Relaxed structures from a DFT study of Fe on Si's site at the Lomer edge dislocation in Si (Fd-3m)

They can include metastable forms and reference structures, such as a clean host or a free molecule. Learned potentials proposed many of the starting structures, and made any amorphous part.

The defect in the dipole's cell (FeSi559, net moment 4 μB), relaxed in r2SCAN:
560
Lattice="19.118 -19.3038 -1.9265 19.1181 19.3038 1.9234 0 0 15.3992" pbc="T T T"
Si 19.197 -17.247 -0.002
Si 21.213 -15.865 -0.002
Si 17.388 -15.839 -0.002
Si 15.895 -11.673 -0.001
Si 19.628 -11.734 -0.002
Si 23.468 -11.729 -0.002
Si 12.129 -11.55 -0.002
Si 25.448 -10.366 -0.002
Si 10.192 -10.293 -0.002
Si 14.053 -10.284 -0.002
Si 17.784 -10.311 -0.002
Si 21.551 -10.34 -0.002
Si 8.274 -6.476 -0.001
Si 12.121 -6.465 -0.001
Si 15.843 -6.281 -0.001
Si 19.542 -6.176 -0.002
Si 23.404 -6.159 -0.002
Si 27.363 -6.041 -0.002
Si 31.28 -6.035 -0.002
Si 10.195 -5.239 -0.001
Si 6.492 -5.025 -0.001
Si 13.904 -5.012 -0.001
Si 17.6 -4.78 -0.002
Si 21.406 -4.788 -0.002
Si 25.308 -4.747 -0.003
Si 33.342 -4.74 -0.002
Si 29.322 -4.573 -0.002
Si 9.01 -1.24 -0.001
Si 11.394 -1.24 0
Si 5.411 -0.766 0
Si 22.747 -0.759 -0.002
Si 1.541 -0.709 0
Si 15.003 -0.739 -0.002
Si 35.906 -0.666 -0.003
Si 26.696 -0.563 -0.003
Si 18.976 -0.468 0.001
Si 31.965 -0.543 -0.003
Si 18.849 -18.592 1.924
Si 17.578 -14.482 1.923
Si 21.393 -14.493 1.923
Si 19.53 -13.103 1.923
Si 23.393 -13.132 1.922
Si 15.826 -12.987 1.923
Si 10.195 -9.011 1.923
Si 14.058 -8.995 1.921
Si 17.787 -8.972 1.922
Si 21.553 -8.947 1.922
Si 25.451 -8.931 1.922
Si 29.315 -8.928 1.924
Si 8.259 -7.754 1.923
Si 12.128 -7.743 1.922
Si 15.903 -7.603 1.919
Si 23.473 -7.563 1.922
Si 19.631 -7.549 1.921
Si 27.382 -7.485 1.924
Si 10.2 -3.993 1.924
Si 6.588 -3.723 1.924
Si 13.821 -3.707 1.921
Si 17.441 -3.379 1.892
Si 21.245 -3.413 1.923
Si 25.203 -3.368 1.937
Si 33.469 -3.342 1.923
Si 29.327 -3.114 1.925
Si 8.51 -2.477 1.922
Si 11.889 -2.476 1.925
Si 4.989 -2.101 1.925
Si 15.417 -2.077 1.918
Si 23.125 -2.05 1.926
Si 19.271 -1.95 1.889
Si 35.573 -2.02 1.922
Si 27.083 -1.905 1.926
Si 31.575 -1.895 1.923
Si 7.934 1.896 1.925
Si 12.436 1.898 1.925
Si 3.936 2.022 1.925
Si 16.417 2.046 1.934
Si 24.097 2.057 1.903
Si 34.519 2.103 1.922
Si 27.615 2.47 1.919
Si 31 2.483 1.923
Si 10.185 3.112 1.924
Si 6.04 3.344 1.924
Si 22.055 3.346 1.873
Si 14.319 3.356 1.929
Si 25.68 3.701 1.918
Si 32.922 3.727 1.923
Si 29.303 3.99 1.922
Si 8.255 7.485 1.924
Si 12.127 7.485 1.925
Si 16.03 7.574 1.925
Si 19.877 7.552 1.922
Si 23.603 7.601 1.917
Si 27.378 7.742 1.921
Si 10.193 8.928 1.925
Si 14.053 8.938 1.924
Si 17.955 8.951 1.924
Si 21.721 8.974 1.922
Si 25.448 8.994 1.921
Si 23.682 12.99 1.923
Si 16.115 13.135 1.924
Si 19.978 13.105 1.923
Si 18.115 14.496 1.924
Si 21.93 14.484 1.923
Si 20.145 1.993 1.956
Si 18.242 3.474 1.952
Si 19.198 -17.247 3.848
Si 21.214 -15.864 3.848
Si 17.39 -15.838 3.848
Si 15.895 -11.673 3.848
Si 19.627 -11.734 3.847
Si 23.467 -11.729 3.847
Si 12.129 -11.55 3.847
Si 25.448 -10.366 3.847
Si 10.191 -10.293 3.847
Si 14.053 -10.283 3.845
Si 17.784 -10.31 3.846
Si 21.551 -10.34 3.846
Si 12.12 -6.466 3.846
Si 15.848 -6.274 3.833
Si 19.536 -6.179 3.844
Si 23.404 -6.162 3.847
Si 31.28 -6.034 3.848
Si 10.193 -5.242 3.849
Si 6.492 -5.026 3.848
Si 13.904 -5.012 3.844
Si 17.605 -4.767 3.823
Si 21.402 -4.796 3.843
Si 33.342 -4.74 3.848
Si 29.321 -4.574 3.849
Si 9.003 -1.245 3.849
Si 5.41 -0.767 3.85
Si 14.976 -0.757 3.849
Si 1.54 -0.71 3.85
Si 22.733 -0.678 3.836
Si 35.905 -0.666 3.847
Si 26.674 -0.55 3.846
Si 31.964 -0.542 3.847
Si 7.544 0.544 3.849
Si 12.838 0.548 3.849
Si 3.603 0.668 3.85
Si 16.781 0.679 3.848
Si 24.536 0.757 3.847
Si 34.098 0.769 3.847
Si 28.124 1.246 3.848
Si 30.505 1.247 3.847
Si 10.188 4.574 3.85
Si 6.166 4.743 3.849
Si 21.9 4.753 3.816
Si 25.602 5.009 3.841
Si 33.016 5.029 3.847
Si 29.311 5.239 3.845
Si 8.227 6.037 3.849
Si 19.974 6.18 3.844
Si 23.655 6.267 3.827
Si 27.384 6.464 3.845
Si 31.232 6.476 3.845
Si 17.957 10.343 3.848
Si 21.724 10.313 3.846
Si 25.453 10.283 3.845
Si 14.057 10.372 3.85
Si 16.04 11.732 3.849
Si 19.881 11.737 3.848
Si 23.613 11.675 3.847
Si 12.133 11.822 3.849
Si 22.12 15.841 3.849
Si 18.295 15.867 3.849
Si 20.311 17.25 3.848
Si 8.271 -6.481 3.85
Si 27.365 -6.045 3.854
Si 25.31 -4.755 3.857
Si 11.384 -1.245 3.85
Si 18.85 -0.7 3.859
Si 20.662 0.716 3.876
Si 14.205 4.749 3.855
Si 18.083 4.832 3.87
Si 12.147 6.04 3.852
Si 16.089 6.184 3.859
Si 18.849 -18.592 5.773
Si 17.579 -14.481 5.773
Si 21.393 -14.493 5.773
Si 19.53 -13.101 5.773
Si 23.394 -13.132 5.772
Si 15.827 -12.985 5.773
Si 10.194 -9.013 5.773
Si 14.059 -8.992 5.767
Si 17.785 -8.973 5.771
Si 21.551 -8.948 5.771
Si 25.45 -8.932 5.773
Si 29.315 -8.928 5.775
Si 8.252 -7.762 5.773
Si 12.126 -7.743 5.771
Si 15.905 -7.598 5.761
Si 19.629 -7.55 5.769
Si 23.471 -7.565 5.771
Si 27.382 -7.488 5.776
Si 10.192 -3.995 5.774
Si 6.583 -3.725 5.774
Si 13.807 -3.718 5.773
Si 17.39 -3.451 5.771
Si 21.22 -3.433 5.772
Si 25.171 -3.344 5.772
Si 33.466 -3.341 5.772
Si 29.318 -3.11 5.773
Si 8.504 -2.479 5.773
Si 11.881 -2.48 5.774
Si 4.986 -2.101 5.775
Si 15.401 -2.092 5.772
Si 19.202 -2.051 5.778
Si 23.062 -2.02 5.77
Si 35.571 -2.02 5.772
Si 27.064 -1.896 5.773
Si 31.571 -1.893 5.772
Si 7.936 1.895 5.774
Si 12.444 1.896 5.775
Si 3.936 2.022 5.774
Si 16.445 2.025 5.776
Si 20.304 2.054 5.791
Si 24.108 2.091 5.771
Si 34.522 2.103 5.772
Si 27.627 2.48 5.772
Si 31.003 2.481 5.772
Si 10.189 3.111 5.774
Si 6.041 3.344 5.774
Si 14.338 3.345 5.775
Si 18.285 3.44 5.777
Si 22.118 3.449 5.773
Si 25.7 3.718 5.772
Si 32.925 3.727 5.772
Si 29.315 3.997 5.773
Si 8.255 7.485 5.774
Si 12.127 7.487 5.776
Si 16.027 7.581 5.78
Si 19.881 7.553 5.77
Si 23.599 7.594 5.757
Si 27.378 7.741 5.769
Si 10.192 8.928 5.776
Si 14.051 8.942 5.778
Si 17.957 8.951 5.772
Si 21.724 8.976 5.771
Si 25.444 8.989 5.764
Si 23.683 12.988 5.772
Si 16.115 13.135 5.774
Si 19.979 13.104 5.774
Si 18.116 14.495 5.774
Si 21.93 14.483 5.773
Si 19.198 -17.247 7.698
Si 21.214 -15.864 7.697
Si 17.39 -15.838 7.698
Si 15.895 -11.671 7.698
Si 19.626 -11.732 7.698
Si 23.466 -11.729 7.697
Si 12.134 -11.543 7.7
Si 25.447 -10.367 7.697
Si 10.193 -10.291 7.7
Si 14.059 -10.273 7.699
Si 17.783 -10.307 7.698
Si 21.549 -10.339 7.697
Si 8.268 -6.482 7.697
Si 12.115 -6.47 7.698
Si 15.829 -6.302 7.698
Si 19.532 -6.187 7.698
Si 23.4 -6.164 7.697
Si 27.355 -6.036 7.697
Si 31.277 -6.033 7.698
Si 10.188 -5.244 7.698
Si 6.49 -5.027 7.699
Si 13.898 -5.019 7.698
Si 17.58 -4.809 7.698
Si 21.399 -4.803 7.698
Si 25.293 -4.739 7.697
Si 33.34 -4.74 7.697
Si 29.316 -4.571 7.697
Si 9.001 -1.246 7.698
Si 11.383 -1.246 7.699
Si 5.409 -0.767 7.699
Si 14.975 -0.762 7.698
Si 1.54 -0.71 7.699
Si 18.849 -0.706 7.699
Si 22.729 -0.671 7.698
Si 35.905 -0.666 7.697
Si 26.671 -0.546 7.697
Si 31.964 -0.542 7.697
Si 7.543 0.544 7.699
Si 12.838 0.545 7.699
Si 3.603 0.668 7.699
Si 16.783 0.671 7.699
Si 20.662 0.704 7.698
Si 24.535 0.762 7.698
Si 34.098 0.769 7.697
Si 28.125 1.247 7.697
Si 30.506 1.248 7.698
Si 10.19 4.573 7.699
Si 6.167 4.742 7.699
Si 14.214 4.742 7.699
Si 18.106 4.811 7.698
Si 21.928 4.812 7.698
Si 25.609 5.02 7.698
Si 33.018 5.029 7.697
Si 29.318 5.244 7.698
Si 8.229 6.037 7.699
Si 12.152 6.036 7.699
Si 16.104 6.172 7.699
Si 19.977 6.191 7.698
Si 23.679 6.304 7.698
Si 27.392 6.47 7.698
Si 31.238 6.482 7.698
Si 17.959 10.341 7.699
Si 21.726 10.311 7.698
Si 25.445 10.27 7.697
Si 14.054 10.377 7.699
Si 16.041 11.732 7.699
Si 19.882 11.735 7.698
Si 23.614 11.674 7.697
Si 12.131 11.825 7.7
Si 22.118 15.841 7.698
Si 18.293 15.867 7.699
Si 20.31 17.249 7.698
Si 18.85 -18.592 9.623
Si 17.578 -14.481 9.623
Si 21.392 -14.493 9.622
Si 19.529 -13.101 9.622
Si 23.393 -13.132 9.622
Si 15.826 -12.985 9.623
Si 10.196 -9.01 9.626
Si 14.061 -8.991 9.63
Si 17.785 -8.973 9.626
Si 21.552 -8.948 9.623
Si 25.45 -8.932 9.622
Si 29.316 -8.929 9.619
Si 8.259 -7.753 9.626
Si 12.128 -7.741 9.626
Si 15.906 -7.597 9.636
Si 19.629 -7.55 9.626
Si 23.471 -7.565 9.623
Si 27.383 -7.488 9.618
Si 10.191 -3.996 9.623
Si 6.583 -3.725 9.624
Si 13.807 -3.718 9.624
Si 17.39 -3.451 9.624
Si 21.22 -3.433 9.623
Si 25.171 -3.345 9.623
Si 33.466 -3.342 9.622
Si 29.318 -3.11 9.622
Si 8.504 -2.479 9.624
Si 11.88 -2.48 9.623
Si 4.986 -2.101 9.624
Si 15.401 -2.092 9.624
Si 19.202 -2.051 9.619
Si 23.062 -2.02 9.626
Si 35.571 -2.02 9.621
Si 27.064 -1.896 9.622
Si 31.571 -1.893 9.622
Si 7.936 1.895 9.623
Si 12.444 1.896 9.623
Si 3.936 2.022 9.624
Si 16.445 2.025 9.621
Si 20.304 2.054 9.605
Si 24.108 2.091 9.625
Si 34.522 2.103 9.621
Si 27.626 2.48 9.622
Si 31.003 2.481 9.623
Si 10.189 3.111 9.623
Si 6.041 3.344 9.623
Si 14.338 3.345 9.623
Si 18.285 3.44 9.62
Si 22.118 3.449 9.623
Si 25.7 3.718 9.623
Si 32.925 3.727 9.622
Si 29.315 3.996 9.622
Si 8.255 7.485 9.623
Si 12.128 7.484 9.622
Si 16.028 7.58 9.618
Si 19.882 7.553 9.627
Si 23.6 7.596 9.638
Si 27.38 7.742 9.625
Si 10.195 8.925 9.623
Si 14.051 8.941 9.62
Si 17.957 8.951 9.625
Si 21.724 8.976 9.625
Si 25.446 8.991 9.631
Si 23.681 12.988 9.623
Si 16.114 13.135 9.624
Si 19.977 13.104 9.623
Si 18.115 14.495 9.623
Si 21.929 14.483 9.623
Si 19.197 -17.247 11.548
Si 21.213 -15.864 11.547
Si 17.388 -15.839 11.547
Si 15.895 -11.673 11.549
Si 19.627 -11.734 11.548
Si 23.467 -11.729 11.547
Si 12.129 -11.55 11.55
Si 25.448 -10.367 11.547
Si 10.192 -10.293 11.55
Si 17.784 -10.31 11.55
Si 21.551 -10.34 11.548
Si 23.404 -6.162 11.547
Si 27.365 -6.046 11.54
Si 31.28 -6.036 11.545
Si 25.31 -4.755 11.537
Si 33.342 -4.74 11.547
Si 29.322 -4.575 11.544
Si 9.003 -1.245 11.548
Si 11.385 -1.245 11.548
Si 5.41 -0.767 11.549
Si 14.976 -0.757 11.547
Si 1.54 -0.71 11.549
Si 18.851 -0.7 11.538
Si 35.905 -0.666 11.546
Si 26.674 -0.55 11.549
Si 31.964 -0.542 11.547
Si 7.544 0.544 11.548
Si 12.838 0.548 11.548
Si 3.603 0.668 11.549
Si 16.781 0.679 11.549
Si 20.662 0.717 11.521
Si 24.536 0.757 11.548
Si 34.098 0.769 11.546
Si 28.124 1.245 11.546
Si 30.506 1.247 11.547
Si 10.188 4.573 11.548
Si 6.166 4.742 11.548
Si 14.206 4.748 11.544
Si 18.084 4.832 11.527
Si 33.017 5.03 11.546
Si 29.313 5.242 11.548
Si 8.227 6.037 11.548
Si 12.147 6.039 11.546
Si 16.09 6.184 11.539
Si 31.234 6.48 11.546
Si 17.957 10.343 11.549
Si 21.724 10.313 11.55
Si 14.057 10.371 11.548
Si 16.04 11.732 11.548
Si 19.881 11.737 11.549
Si 23.613 11.676 11.549
Si 12.133 11.821 11.547
Si 22.118 15.841 11.548
Si 18.293 15.867 11.548
Si 20.31 17.249 11.548
Si 14.053 -10.283 11.551
Si 8.274 -6.476 11.55
Si 12.122 -6.465 11.551
Si 15.849 -6.273 11.565
Si 19.537 -6.179 11.551
Si 10.195 -5.239 11.55
Si 6.492 -5.025 11.55
Si 13.905 -5.012 11.553
Si 17.606 -4.767 11.573
Si 21.402 -4.796 11.552
Si 22.732 -0.678 11.559
Si 21.901 4.755 11.579
Si 25.602 5.009 11.554
Si 19.975 6.18 11.552
Si 23.656 6.268 11.567
Si 27.385 6.465 11.55
Si 25.453 10.283 11.551
Si 20.148 1.995 13.442
Si 18.243 3.473 13.444
Si 18.85 -18.592 13.473
Si 17.578 -14.482 13.473
Si 21.393 -14.493 13.472
Si 19.53 -13.103 13.472
Si 23.393 -13.132 13.472
Si 15.826 -12.987 13.473
Si 10.196 -9.011 13.474
Si 14.058 -8.995 13.475
Si 17.787 -8.972 13.474
Si 21.553 -8.947 13.472
Si 25.451 -8.931 13.472
Si 29.315 -8.928 13.471
Si 8.258 -7.754 13.474
Si 12.128 -7.742 13.474
Si 15.903 -7.603 13.478
Si 23.473 -7.563 13.473
Si 19.631 -7.549 13.475
Si 27.382 -7.486 13.471
Si 10.201 -3.991 13.474
Si 6.588 -3.722 13.475
Si 13.822 -3.706 13.476
Si 17.442 -3.378 13.504
Si 21.244 -3.413 13.472
Si 25.202 -3.368 13.457
Si 33.469 -3.342 13.472
Si 29.327 -3.114 13.469
Si 8.511 -2.477 13.475
Si 11.891 -2.474 13.474
Si 4.989 -2.1 13.474
Si 15.417 -2.076 13.478
Si 23.124 -2.05 13.469
Si 35.573 -2.02 13.471
Si 19.271 -1.949 13.509
Si 27.083 -1.906 13.468
Si 31.575 -1.895 13.471
Si 7.934 1.896 13.473
Si 12.436 1.898 13.472
Si 3.935 2.022 13.474
Si 16.418 2.046 13.463
Si 24.097 2.058 13.492
Si 34.519 2.103 13.471
Si 27.617 2.472 13.474
Si 31 2.483 13.471
Si 10.185 3.112 13.473
Si 6.04 3.344 13.473
Si 22.056 3.348 13.52
Si 14.319 3.355 13.469
Si 25.681 3.702 13.477
Si 32.922 3.728 13.471
Si 29.305 3.992 13.472
Si 8.255 7.485 13.473
Si 12.127 7.485 13.472
Si 16.03 7.574 13.473
Si 19.877 7.552 13.474
Si 23.603 7.601 13.478
Si 27.378 7.742 13.474
Si 10.193 8.928 13.472
Si 14.053 8.938 13.473
Si 17.955 8.951 13.473
Si 21.721 8.974 13.474
Si 25.447 8.994 13.474
Si 23.683 12.99 13.473
Si 16.114 13.135 13.473
Si 19.978 13.105 13.473
Si 18.115 14.496 13.473
Si 21.93 14.484 13.473
Si 7.545 0.544 15.399
Si 12.849 0.555 15.399
Si 3.604 0.668 15.399
Si 16.799 0.727 15.399
Si 24.544 0.699 15.397
Si 34.098 0.768 15.396
Fe 20.929 0.892 15.399
Si 28.132 1.239 15.396
Si 30.511 1.249 15.397
Si 10.187 4.574 15.398
Si 6.166 4.742 15.398
Si 14.206 4.747 15.399
Si 18.094 4.811 15.398
Si 21.905 4.774 15.397
Si 25.602 5.01 15.397
Si 33.016 5.028 15.397
Si 29.311 5.239 15.397
Si 8.227 6.037 15.398
Si 12.147 6.04 15.398
Si 16.098 6.173 15.398
Si 19.969 6.182 15.398
Si 23.661 6.277 15.398
Si 27.384 6.464 15.397
Si 31.232 6.476 15.397
Si 17.957 10.343 15.398
Si 21.723 10.313 15.398
Si 25.452 10.283 15.398
Si 14.057 10.372 15.398
Si 16.04 11.732 15.398
Si 19.88 11.737 15.398
Si 23.613 11.675 15.398
Si 12.133 11.822 15.398
Si 22.12 15.841 15.398
Si 18.295 15.867 15.398
Si 20.311 17.25 15.398
